Relaxed structures from a DFT study of interstitial H near the interface of ZrO2/SiO2 on Si(001)

They can include metastable forms and reference structures, such as a clean host or a free molecule. Learned potentials proposed many of the starting structures, and made any amorphous part.

A periodic cell (H5O130Si122Zr33, net moment 1 μB), relaxed in r2SCAN:
290
Lattice="10.8885 0 0 0 10.8885 0 1.0815 -0.3679 38.1182" pbc="T T T"
O 2.86 2.729 0.158
O 8.32 8.111 0.224
Si 4.038 3.855 0.302
Si 9.461 9.27 0.299
Si 1.596 1.733 0.43
Si 2.002 7.043 0.405
Si 4.103 9.38 0.443
Si 7.201 6.971 0.521
Si 7.513 1.798 0.59
Si 9.185 3.576 0.629
Si 2.826 0.049 1.633
Si 0.243 8.144 1.572
Si 8.481 0.019 1.744
Si 5.676 2.778 1.674
Si 3.031 5.457 1.744
Si 8.308 5.381 1.82
Si 5.633 8.191 1.771
Si 0.105 2.758 1.874
Si 4.272 1.373 2.998
Si 9.784 6.789 3.024
Si 1.532 9.528 3.025
Si 1.563 4.151 3.096
Si 7.033 9.569 3.076
Si 9.786 1.291 3.22
Si 6.928 4.098 3.184
Si 4.343 6.798 3.156
Si 5.627 0.022 4.41
Si 2.929 2.73 4.402
Si 2.912 8.184 4.413
Si 8.404 8.16 4.397
Si 8.35 2.701 4.466
Si 0.214 5.482 4.466
Si 0.257 10.83 4.52
Si 5.645 5.459 4.561
Si 1.607 1.364 5.817
Si 6.982 1.355 5.809
Si 4.252 4.071 5.83
Si 9.733 4.084 5.804
Si 1.568 6.838 5.81
Si 7.058 6.828 5.833
Si 4.284 9.535 5.793
Si 9.736 9.49 5.824
Si 8.36 -0.014 7.141
Si 2.95 0.008 7.189
Si 0.213 2.719 7.159
Si 5.637 2.72 7.167
Si 8.391 5.44 7.191
Si 2.908 5.461 7.161
Si 0.204 8.15 7.192
Si 5.66 8.181 7.165
Si 9.715 1.35 8.504
Si 1.56 4.105 8.521
Si 6.998 4.072 8.529
Si 4.292 6.798 8.52
Si 1.569 9.518 8.531
Si 7.027 9.535 8.534
Si 4.314 1.369 8.554
Si 9.742 6.797 8.568
Si 5.69 0.009 9.896
Si 11.053 -0.031 9.856
Si 8.346 2.694 9.878
Si 2.953 2.773 9.862
Si 5.644 5.434 9.889
Si 11.095 5.431 9.913
Si 2.949 8.165 9.883
Si 8.365 8.164 9.907
Si 1.562 1.367 11.1
Si 9.683 4.069 11.224
Si 1.583 6.807 11.249
Si 4.353 9.515 11.227
Si 7.025 1.344 11.312
Si 4.313 4.093 11.303
Si 6.985 6.801 11.254
Si 9.704 9.525 11.296
Si 2.962 0.063 12.42
Si 11.067 2.646 12.456
Si 8.336 5.441 12.595
Si 2.959 5.5 12.636
Si 11.107 8.162 12.606
Si 8.326 -0.054 12.72
Si 5.669 2.709 12.678
Si 5.674 8.165 12.66
Si 1.529 4.024 13.754
Si 1.667 9.594 13.78
Si 4.271 1.287 13.947
Si 9.792 1.307 13.944
Si 9.725 6.798 13.952
Si 7.002 4.101 14.052
Si 4.241 6.91 14.08
Si 6.999 9.467 14.182
Si 2.625 2.486 15.09
Si 10.926 5.17 15.097
Si 0.555 0.17 15.194
Si 8.738 2.962 15.181
Si 5.841 5.751 15.326
Si 3.276 8.767 15.257
Si 5.09 10.386 15.263
Si 8.231 7.824 15.471
O 1.556 1.381 15.67
O 9.837 4.07 15.735
O 7.052 6.743 15.792
H 0.806 5.802 16.195
O 3.112 3.284 16.432
O 8.224 2.169 16.55
O 11.169 10.23 16.598
H 5.366 -0.058 16.662
O 2.487 8.66 16.734
O 5.123 5.389 16.757
O 8.893 8.055 16.975
Si 1.256 9.34 17.564
Si 7.857 2.667 18.015
Si 2.697 3.34 17.983
O 6.684 3.726 17.962
O 1.21 4.055 18.138
O 9.98 5.86 18.06
Si 5.383 4.702 18.176
Si 9.756 7.491 18.225
O 11.217 8.181 18.224
O 2.638 1.863 18.597
O 9.501 3.242 18.559
O 3.961 4.094 18.68
Si 10.7 4.597 18.74
H 10.02 2.434 18.782
O 1.873 10.248 18.755
O 7.454 1.522 19.018
O 5.918 5.648 19.363
Si 2.008 0.75 19.575
O 8.989 7.743 19.65
O 11.379 1.321 19.905
O 6.634 10.102 20.008
Si 7.516 0.543 20.321
O 10.807 4.767 20.302
O 9.118 0.27 20.456
O 2.847 0.581 20.927
Si 6.41 5.223 20.862
O 7.868 4.554 21.02
Si 10.362 1.034 21.138
Si 9.2 8.021 21.25
Zr 5.962 8.821 21.372
O 5.337 4.171 21.506
O 6.405 6.676 21.585
O 10.413 8.958 21.553
O 7.079 1.233 21.691
O 3.282 5.736 21.759
O 10.004 2.437 21.916
Zr 9.721 4.488 21.932
O 4.115 8.216 21.896
O 9.321 6.619 22.107
O 7.876 8.636 22.067
O 2.903 3.135 22.217
O 1.534 7.635 22.242
Si 3.944 4.353 22.283
O 11.003 0.281 22.407
Si 3.017 7.165 22.456
O 5.349 10.309 22.627
Zr 3.186 1.035 22.865
O 11.32 4.824 23.209
Zr 0.681 9.206 23.182
O 2.562 9.94 23.347
Zr 7.597 6.689 23.428
Zr 6.614 0.859 23.621
O 4.959 1.987 23.647
O 1.594 1.811 23.807
O 3.896 4.574 23.939
O 6.49 5.049 23.928
O 8.876 4.886 23.981
Zr 10.435 1.531 24.09
O 8.425 2.009 24.07
O 3.355 7.206 24.12
O 5.889 7.659 24.107
Zr 1.876 3.823 24.244
Zr 4.418 9.23 24.236
O 11.473 7.832 24.768
O 10.647 10.593 24.843
Zr 10.444 6.02 24.851
O 8.756 7.485 24.877
O 6.23 10.162 24.975
O 3.712 0.337 25.116
Zr 7.513 3.626 25.143
Zr 5.042 5.961 25.098
O 10.982 3.116 25.34
O 6.605 1.694 25.638
O 1.402 5.481 25.57
Zr 4.526 2.224 25.789
O 2.69 3.046 26.017
O 5.604 4.045 26.066
Zr 2.146 7.327 26.146
O 3.732 8.769 26.143
O 6.712 6.305 26.435
O 3.771 6.044 26.645
O 8.584 9.792 26.623
O 9.794 6.014 26.722
Zr 6.763 -0.209 26.879
Zr 8.299 7.626 26.899
Zr 10.504 10.415 26.928
O 1.461 0.804 26.993
O 8.015 3.771 27.037
O 1.288 9.14 27.004
Zr 3.038 10.499 27.019
O 9.919 1.479 27.128
Zr 0.938 2.756 27.259
O 4.75 0.866 27.451
O 6.492 8.832 27.704
Zr 6.505 4.926 28.02
O 9.985 7.993 28.13
O 1.877 6.871 28.197
O 7.287 1.141 28.328
O 10.397 3.948 28.341
O 2.25 3.779 28.465
Zr 8.904 2.495 28.55
O 4.901 3.694 28.609
Zr 3.37 5.48 28.654
O 8.03 6.215 28.682
Zr 9.967 5.896 28.9
O 5.221 6.405 28.999
O 2.812 9.686 29.001
O 10.619 10.365 29.036
Zr 0.855 8.545 29.136
Zr 5.607 1.885 29.347
O 0.872 1.9 29.523
O 7.307 3.482 29.555
Zr 5.788 8.342 29.559
O 5.417 10.51 29.832
O 3.714 1.515 30.017
O 11.047 6.998 30.284
Zr 2.336 2.977 30.372
O 9.242 1.877 30.464
O 2.865 5.134 30.541
O 7.405 8.225 30.566
Zr 3.593 10.367 30.684
Zr 10.889 0.508 30.775
O 9.555 4.674 30.926
O 4.429 8.49 31.086
O 0.978 9.404 31.056
O 5.847 2.509 31.417
Zr 7.92 3.263 31.581
O 1.953 0.912 31.789
O 1.051 3.701 31.869
Si 7.708 8.431 32.14
O 3.523 3.406 32.239
Si 10.578 4.531 32.159
O 7.068 4.965 32.257
Zr 11.173 7.926 32.345
O 9.174 7.888 32.419
O 9.87 0.083 32.476
O 2.418 7.24 32.46
O 7.439 9.977 32.51
Si 4.841 2.615 32.697
Zr 2.526 5.203 32.664
O 7.813 1.728 32.833
O 11.226 5.855 32.806
O 3.185 9.867 32.895
O 6.512 7.61 32.963
Si 8.397 0.259 33.124
O 4.263 1.138 33.079
Si 2.745 0.512 33.175
O 4.736 5.96 33.176
Zr 4.075 7.994 33.186
O 9.764 3.628 33.276
Si 6.382 5.958 33.297
O 5.446 3.326 34.038
O 11.198 8.749 34.156
O 1.92 0.81 34.497
O 2.414 5.22 34.629
O 8.258 0.078 34.746
O 7.198 5.842 34.705
Si 9.985 3.46 34.931
O 3.402 7.628 35.038
O 11.509 2.904 35.277
O 9.25 7.484 35.45
O 8.792 2.524 35.456
O 3.487 2.558 35.523
O 9.643 4.93 35.501
Si 1.956 1.973 35.637
Si 5.115 2.81 35.567
Si 10.744 8.157 35.582
O 6.201 1.583 35.718
Si 8.486 6.072 35.681
Si 2.424 6.466 35.66
Si 7.813 1.257 35.759
O 11.809 6.997 35.95
O 5.439 3.812 36.816
O 10.798 9.238 36.823
O 1.869 1.272 37.097
O 2.854 5.884 37.117
O 7.856 6.004 37.177
O 8.159 0.789 37.257
H 5.836 9.581 37.35
H 10.752 3.63 37.419
O 4.104 7.875 38.084

A periodic cell (H5O130Si122Zr33, charge -1), relaxed in r2SCAN:
290
Lattice="10.8885 0 0 0 10.8885 0 1.0815 -0.3679 38.1182" pbc="T T T"
O 2.875 2.742 0.172
O 8.336 8.125 0.229
Si 4.054 3.868 0.305
Si 9.479 9.283 0.29
Si 1.612 1.745 0.443
Si 2.021 7.056 0.399
Si 4.122 9.396 0.446
Si 7.217 6.984 0.524
Si 7.531 1.812 0.59
Si 9.205 3.593 0.632
Si 2.848 0.065 1.642
Si 0.264 8.163 1.569
Si 8.506 0.037 1.743
Si 5.697 2.797 1.677
Si 3.052 5.476 1.745
Si 8.33 5.399 1.825
Si 5.654 8.21 1.775
Si 0.125 2.779 1.884
Si 4.295 1.393 3.004
Si 9.807 6.811 3.027
Si 1.552 9.545 3.03
Si 1.586 4.173 3.101
Si 7.057 9.59 3.079
Si 9.806 1.31 3.226
Si 6.949 4.118 3.189
Si 4.363 6.817 3.16
Si 5.654 0.046 4.418
Si 2.955 2.755 4.41
Si 2.936 8.206 4.421
Si 8.429 8.184 4.403
Si 0.282 -0.035 4.527
Si 8.373 2.723 4.476
Si 0.24 5.508 4.472
Si 5.67 5.483 4.568
Si 1.633 1.39 5.826
Si 7.006 1.38 5.822
Si 4.277 4.098 5.841
Si 9.759 4.111 5.811
Si 1.593 6.863 5.821
Si 7.083 6.854 5.841
Si 9.761 9.515 5.833
Si 4.311 9.561 5.8
Si 2.98 0.037 7.201
Si 8.389 0.015 7.156
Si 0.241 2.75 7.171
Si 5.665 2.75 7.182
Si 2.936 5.491 7.176
Si 8.42 5.47 7.204
Si 0.233 8.179 7.206
Si 5.689 8.211 7.177
Si 9.744 1.384 8.518
Si 1.588 4.135 8.538
Si 7.03 4.102 8.545
Si 4.323 6.829 8.534
Si 1.599 9.549 8.545
Si 4.342 1.4 8.57
Si 9.771 6.828 8.584
Si 7.055 9.565 8.55
Si 5.726 0.048 9.917
Si 11.087 0.007 9.874
Si 8.381 2.729 9.905
Si 2.983 2.806 9.887
Si 5.677 5.467 9.909
Si 11.123 5.463 9.936
Si 2.983 8.2 9.904
Si 8.395 8.197 9.931
Si 1.589 1.406 11.13
Si 4.387 9.559 11.249
Si 7.058 1.383 11.344
Si 4.348 4.126 11.325
Si 9.715 4.103 11.26
Si 1.616 6.84 11.266
Si 7.019 6.83 11.28
Si 9.735 9.569 11.312
Si 3.002 0.114 12.453
Si 11.099 2.683 12.506
Si 8.358 5.469 12.644
Si 11.144 8.208 12.616
Si 5.707 2.752 12.721
Si 2.992 5.531 12.66
Si 5.717 8.207 12.686
Si 8.367 -0.007 12.758
Si 1.576 4.057 13.794
Si 1.699 9.641 13.793
Si 4.305 1.337 13.994
Si 9.814 1.361 14.004
Si 9.768 6.849 13.956
Si 7.033 4.128 14.12
Si 4.279 6.945 14.092
Si 7.044 9.504 14.216
Si 10.982 5.245 15.114
Si 0.59 0.212 15.224
Si 2.675 2.544 15.179
Si 8.764 2.993 15.3
Si 3.306 8.798 15.268
Si 5.128 10.421 15.292
Si 5.865 5.8 15.374
Si 8.296 7.86 15.514
O 1.613 1.402 15.686
O 9.859 4.162 15.672
O 7.094 6.795 15.77
H 0.891 5.895 16.172
O 3.15 3.347 16.497
O 11.201 10.229 16.585
H 5.398 -0.034 16.692
O 8.295 2.227 16.654
O 2.518 8.674 16.727
O 5.136 5.526 16.803
O 8.968 8.069 16.995
Si 1.291 9.36 17.573
O 6.244 3.365 17.669
H 10.562 2.963 17.855
O 10.068 5.832 17.949
Si 2.622 3.541 18.044
Si 7.712 2.781 18.081
Si 5.342 4.611 18.119
O 1.321 4.439 18.165
Si 9.856 7.395 18.209
O 11.265 8.216 18.253
Si 10.471 4.288 18.506
O 2.559 2.031 18.643
O 1.963 10.323 18.689
O 8.695 3.836 18.755
O 3.908 4.255 18.75
O 7.321 1.522 19.024
O 6.168 5.388 19.282
Si 2.02 0.822 19.537
O 9.088 7.627 19.657
O 11.395 1.228 19.963
O 10.687 4.51 20.144
O 6.596 10.091 20.057
Si 7.459 0.577 20.304
O 9.05 0.268 20.494
O 2.914 0.608 20.875
Si 6.349 5.185 20.861
Si 10.33 1.006 21.122
Si 9.262 7.955 21.234
Zr 5.942 8.801 21.382
O 5.261 4.127 21.466
O 7.775 4.761 21.485
O 6.171 6.671 21.499
O 10.381 8.998 21.56
O 7.019 1.233 21.712
O 3.251 5.757 21.738
Zr 9.795 4.448 21.788
O 9.97 2.382 21.97
O 4.062 8.268 21.976
O 7.86 8.467 21.996
O 2.838 3.141 22.214
Si 3.884 4.357 22.25
O 9.485 6.606 22.174
O 1.493 7.636 22.256
O 10.995 0.273 22.416
Si 2.978 7.169 22.46
O 5.301 10.32 22.648
Zr 3.151 1.014 22.793
O 11.305 4.775 23.179
Zr 7.577 6.509 23.242
Zr 11.536 9.221 23.182
O 2.535 9.959 23.366
Zr 6.553 0.856 23.614
O 4.868 1.968 23.689
O 1.605 1.786 23.814
O 3.853 4.582 23.91
O 6.44 4.976 23.949
Zr 10.41 1.533 24.04
O 8.859 4.811 24.033
O 5.868 7.589 24.044
O 8.387 1.953 24.11
O 3.306 7.186 24.13
Zr 1.853 3.805 24.223
Zr 4.41 9.178 24.208
Zr 10.396 6.019 24.751
O 8.641 7.381 24.794
O 11.416 7.847 24.774
O 10.627 10.599 24.846
O 6.232 10.12 24.956
Zr 7.521 3.606 25.134
Zr 5.025 5.948 25.08
O 3.721 0.293 25.191
O 10.983 3.068 25.342
O 1.349 5.467 25.523
O 6.563 1.659 25.655
Zr 4.526 2.205 25.837
O 2.697 3.02 25.999
O 5.583 4.01 26.081
Zr 2.101 7.291 26.114
O 3.707 8.722 26.129
O 6.651 6.289 26.46
O 3.726 6.001 26.628
O 8.578 9.743 26.589
O 9.767 6.011 26.663
Zr 6.79 -0.234 26.845
Zr 8.28 7.564 26.809
Zr 10.498 10.384 26.904
O 1.465 0.769 27.013
O 1.284 9.117 27.004
Zr 3.033 10.444 27.016
O 7.988 3.742 27.052
O 9.912 1.442 27.155
Zr 0.926 2.719 27.238
O 4.704 0.877 27.485
O 6.447 8.841 27.694
Zr 6.48 4.898 28.018
O 9.978 7.972 28.093
O 1.824 6.822 28.181
O 7.267 1.112 28.326
O 10.387 3.928 28.319
Zr 8.888 2.479 28.547
O 2.239 3.746 28.454
O 4.887 3.652 28.616
Zr 3.338 5.461 28.628
O 8.026 6.178 28.66
Zr 9.964 5.892 28.84
O 5.188 6.387 28.999
O 2.822 9.625 29.005
O 10.609 10.337 29.037
Zr 0.835 8.522 29.122
Zr 5.595 1.846 29.364
O 0.859 1.881 29.542
Zr 5.77 8.325 29.541
O 7.287 3.449 29.57
O 5.396 10.496 29.854
O 3.698 1.488 30.049
O 11.012 6.988 30.275
Zr 2.329 2.961 30.367
O 9.224 1.845 30.465
O 2.839 5.116 30.532
O 7.386 8.213 30.559
Zr 3.566 10.339 30.69
Zr 10.874 0.486 30.768
O 9.547 4.634 30.929
O 4.43 8.473 31.099
O 0.984 9.382 31.051
O 5.842 2.479 31.436
Zr 7.915 3.242 31.576
O 1.938 0.888 31.81
O 1.051 3.678 31.88
Si 7.697 8.42 32.13
O 3.524 3.399 32.24
Si 10.574 4.506 32.156
O 7.069 4.946 32.269
Zr 11.162 7.905 32.324
O 9.163 7.881 32.414
O 9.866 0.058 32.484
O 2.413 7.224 32.456
O 7.43 9.965 32.517
Si 4.832 2.601 32.707
Zr 2.518 5.189 32.653
O 7.819 1.716 32.849
O 11.219 5.838 32.794
O 3.185 9.852 32.911
O 6.51 7.595 32.964
Si 8.395 0.243 33.129
O 4.248 1.135 33.114
Si 2.736 0.495 33.189
O 4.736 5.944 33.184
Zr 4.076 7.978 33.174
O 9.771 3.613 33.29
Si 6.383 5.945 33.301
O 5.443 3.318 34.045
O 11.202 8.727 34.145
O 1.919 0.795 34.52
O 2.407 5.215 34.628
O 7.199 5.836 34.713
O 8.255 0.067 34.756
Si 9.99 3.453 34.938
O 3.402 7.624 35.038
O 11.512 2.896 35.296
O 8.798 2.517 35.47
O 3.489 2.555 35.542
O 9.643 4.921 35.513
O 9.255 7.478 35.455
Si 1.96 1.966 35.649
Si 5.117 2.807 35.573
Si 10.751 8.15 35.574
O 6.204 1.581 35.734
Si 8.489 6.067 35.683
Si 2.427 6.462 35.654
Si 7.817 1.251 35.764
O 11.812 6.992 35.963
O 5.448 3.816 36.818
O 10.805 9.241 36.811
O 1.878 1.273 37.117
O 2.868 5.892 37.117
O 7.865 6.011 37.185
O 8.166 0.79 37.267
H 10.779 3.653 37.427
H 5.853 9.599 37.354
O 4.125 7.889 38.084

A periodic cell (H5O130Si122Zr33, charge -1), relaxed in r2SCAN:
290
Lattice="10.8885 0 0 0 10.8885 0 1.0815 -0.3679 38.1182" pbc="T T T"
O 2.858 2.741 0.172
O 8.317 8.125 0.225
Si 4.042 3.862 0.3
Si 9.466 9.276 0.282
Si 1.597 1.741 0.437
Si 2.005 7.049 0.394
Si 4.101 9.394 0.442
Si 7.202 6.979 0.514
Si 7.517 1.805 0.582
Si 9.187 3.588 0.626
Si 2.828 0.061 1.639
Si 0.244 8.154 1.564
Si 8.488 0.03 1.736
Si 5.679 2.788 1.672
Si 3.035 5.47 1.74
Si 8.309 5.394 1.82
Si 5.634 8.203 1.765
Si 0.105 2.772 1.875
Si 4.273 1.39 3.002
Si 9.784 6.806 3.024
Si 1.528 9.541 3.024
Si 1.563 4.169 3.093
Si 7.034 9.585 3.07
Si 9.784 1.307 3.219
Si 6.926 4.114 3.182
Si 4.341 6.815 3.153
Si 5.63 0.039 4.412
Si 2.928 2.752 4.405
Si 2.911 8.201 4.414
Si 8.402 8.18 4.397
Si 0.255 -0.04 4.521
Si 8.348 2.718 4.468
Si 0.215 5.501 4.467
Si 5.644 5.479 4.561
Si 1.603 1.387 5.819
Si 6.979 1.378 5.814
Si 4.247 4.098 5.834
Si 9.731 4.105 5.806
Si 1.566 6.86 5.814
Si 7.054 6.851 5.835
Si 9.731 9.514 5.828
Si 4.282 9.556 5.794
Si 2.947 0.033 7.193
Si 8.358 0.014 7.151
Si 0.21 2.742 7.168
Si 5.632 2.745 7.172
Si 2.907 5.49 7.173
Si 8.389 5.464 7.195
Si 5.657 8.206 7.174
Si 11.089 8.174 7.197
Si 9.71 1.379 8.521
Si 1.556 4.133 8.53
Si 6.993 4.1 8.534
Si 4.289 6.83 8.538
Si 1.563 9.546 8.536
Si 7.021 9.565 8.543
Si 4.306 1.397 8.56
Si 9.738 6.823 8.573
Si 5.685 0.045 9.91
Si 11.051 -0.006 9.875
Si 8.336 2.729 9.898
Si 2.947 2.802 9.878
Si 5.646 5.463 9.906
Si 11.09 5.459 9.927
Si 2.941 8.205 9.904
Si 8.36 8.192 9.916
Si 1.552 1.402 11.122
Si 9.671 4.107 11.246
Si 7.011 1.382 11.337
Si 4.312 4.121 11.318
Si 1.574 6.84 11.263
Si 6.986 6.835 11.272
Si 9.695 9.549 11.311
Si 4.343 9.568 11.25
Si 2.965 0.129 12.465
Si 11.043 2.672 12.481
Si 2.956 5.531 12.645
Si 8.338 5.49 12.64
Si 11.094 8.186 12.632
Si 8.312 -0.026 12.736
Si 5.665 2.753 12.724
Si 5.668 8.201 12.675
Si 1.507 4.071 13.746
Si 1.658 9.631 13.779
Si 9.758 1.336 13.972
Si 4.257 1.361 14.026
Si 9.726 6.839 14.017
Si 7.006 4.151 14.091
Si 4.245 6.934 14.09
Si 6.981 9.502 14.201
Si 0.539 0.201 15.199
Si 2.576 2.576 15.153
Si 10.938 5.198 15.152
Si 8.709 2.975 15.251
Si 3.255 8.781 15.257
Si 5.071 10.417 15.295
Si 5.834 5.793 15.382
Si 8.223 7.887 15.533
O 1.539 1.412 15.643
O 9.865 4.057 15.683
O 7.035 6.806 15.826
H 0.892 5.791 16.209
O 2.892 3.426 16.497
O 8.124 2.208 16.566
O 11.185 10.259 16.588
H 5.359 -0.067 16.701
O 2.445 8.623 16.701
O 5.074 5.439 16.775
O 8.884 8.203 16.997
Si 1.269 9.375 17.567
O 6.202 3.383 17.861
O 10.007 5.985 17.875
Si 7.726 2.818 18.026
Si 2.444 3.477 18.064
O 0.937 4.055 18.246
Si 5.209 4.622 18.163
Si 9.765 7.532 18.226
O 11.19 8.318 18.297
O 8.876 3.884 18.375
O 2.61 1.979 18.64
O 3.701 4.32 18.701
O 2.033 10.297 18.654
Si 10.347 4.618 18.839
O 7.533 1.613 19.068
O 5.986 5.473 19.304
Si 2.075 0.765 19.544
O 8.956 7.774 19.651
O 11.445 1.166 19.945
H 10.245 3.414 19.99
O 6.654 10.17 20.035
O 10.651 5.543 20.187
Si 7.536 0.632 20.335
O 9.105 0.282 20.596
Si 6.414 5.163 20.837
O 2.973 0.563 20.871
Si 10.417 1.018 21.155
O 7.869 4.569 21.172
Si 9.223 7.98 21.245
Zr 6.01 8.821 21.323
O 5.323 4.121 21.477
O 6.361 6.645 21.522
Zr 9.871 4.489 21.639
O 10.404 8.951 21.578
O 7.032 1.293 21.713
O 3.303 5.734 21.723
O 10.123 2.385 22.041
O 4.165 8.218 21.971
O 7.868 8.579 22.055
O 2.873 3.125 22.177
Si 3.93 4.332 22.237
O 9.358 6.616 22.176
O 1.571 7.646 22.216
O 11.105 0.251 22.416
Si 3.041 7.15 22.442
O 5.374 10.291 22.626
Zr 3.175 0.996 22.801
O 11.339 4.795 23.146
Zr 0.7 9.194 23.164
Zr 7.597 6.567 23.343
O 2.602 9.931 23.353
Zr 6.593 0.847 23.604
O 4.893 1.944 23.674
O 1.658 1.787 23.834
O 3.884 4.549 23.898
O 6.473 4.964 23.916
Zr 10.456 1.531 24.042
O 8.878 4.833 24.017
O 8.427 1.94 24.105
O 3.35 7.157 24.115
O 5.898 7.573 24.112
Zr 1.872 3.813 24.197
Zr 4.46 9.16 24.194
O 11.47 7.818 24.749
Zr 10.43 5.997 24.753
O 8.713 7.423 24.837
O 10.664 10.578 24.835
O 6.261 10.11 24.952
Zr 7.56 3.6 25.112
Zr 5.044 5.907 25.077
O 3.748 0.286 25.18
O 11.008 3.084 25.327
O 1.387 5.451 25.519
O 6.589 1.649 25.639
Zr 4.548 2.195 25.819
O 2.727 3.023 25.991
O 5.617 3.996 26.062
Zr 2.135 7.281 26.104
O 3.73 8.715 26.112
O 6.703 6.261 26.443
O 3.759 5.991 26.628
O 8.607 9.745 26.608
O 9.808 5.994 26.671
Zr 6.813 -0.242 26.838
Zr 8.316 7.563 26.838
Zr 10.531 10.385 26.884
O 1.497 0.767 27.001
O 8.019 3.725 27.038
O 1.308 9.106 26.993
Zr 3.06 10.435 27.001
O 9.946 1.442 27.131
Zr 0.961 2.72 27.22
O 4.73 0.868 27.474
O 6.474 8.826 27.687
Zr 6.516 4.885 28.005
O 10.004 7.955 28.104
O 1.857 6.815 28.173
O 7.292 1.103 28.318
O 10.418 3.912 28.317
Zr 8.917 2.465 28.531
O 2.266 3.738 28.452
O 4.916 3.644 28.6
Zr 3.369 5.451 28.625
O 8.058 6.16 28.662
Zr 9.998 5.873 28.841
O 5.219 6.377 28.991
O 2.849 9.617 28.994
O 10.637 10.328 29.025
Zr 0.864 8.513 29.113
Zr 5.618 1.84 29.351
O 0.883 1.869 29.536
Zr 5.787 8.318 29.533
O 7.314 3.437 29.558
O 5.417 10.487 29.845
O 3.722 1.482 30.04
O 11.048 6.976 30.273
Zr 2.348 2.95 30.362
O 9.247 1.836 30.455
O 2.865 5.108 30.529
O 7.404 8.205 30.547
Zr 3.586 10.332 30.68
Zr 10.895 0.476 30.756
O 9.569 4.627 30.922
O 1.011 9.374 31.043
O 4.447 8.465 31.093
O 5.861 2.474 31.427
Zr 7.936 3.232 31.562
O 1.961 0.88 31.8
O 1.07 3.672 31.875
Si 7.716 8.41 32.118
O 3.54 3.389 32.235
Si 10.593 4.5 32.151
O 7.086 4.935 32.257
Zr 11.182 7.898 32.313
O 9.182 7.87 32.401
O 9.885 0.048 32.475
O 2.43 7.217 32.452
O 7.449 9.954 32.508
Zr 2.536 5.181 32.645
Si 4.851 2.594 32.698
O 7.838 1.706 32.837
O 11.237 5.831 32.792
O 3.205 9.846 32.907
O 6.529 7.585 32.952
Si 8.414 0.233 33.117
O 4.269 1.128 33.11
Si 2.756 0.488 33.181
O 4.752 5.936 33.172
Zr 4.093 7.97 33.166
O 9.786 3.607 33.283
Si 6.398 5.935 33.286
O 5.455 3.313 34.04
O 11.211 8.721 34.138
O 1.931 0.789 34.508
O 2.422 5.205 34.622
O 8.267 0.06 34.746
O 7.209 5.825 34.702
Si 9.998 3.445 34.93
O 3.418 7.614 35.033
O 11.52 2.889 35.29
O 9.263 7.469 35.447
O 3.497 2.545 35.538
O 8.806 2.509 35.462
O 9.652 4.913 35.508
Si 1.967 1.958 35.638
Si 5.124 2.799 35.564
Si 2.438 6.454 35.645
Si 10.759 8.142 35.564
O 6.211 1.573 35.724
Si 8.497 6.058 35.673
Si 7.824 1.244 35.752
O 11.823 6.987 35.953
O 5.447 3.804 36.815
O 10.804 9.23 36.806
O 1.875 1.264 37.106
O 2.869 5.882 37.111
O 7.864 6.003 37.173
O 8.165 0.783 37.257
H 5.831 9.599 37.35
H 10.761 3.648 37.421
O 4.101 7.891 38.084
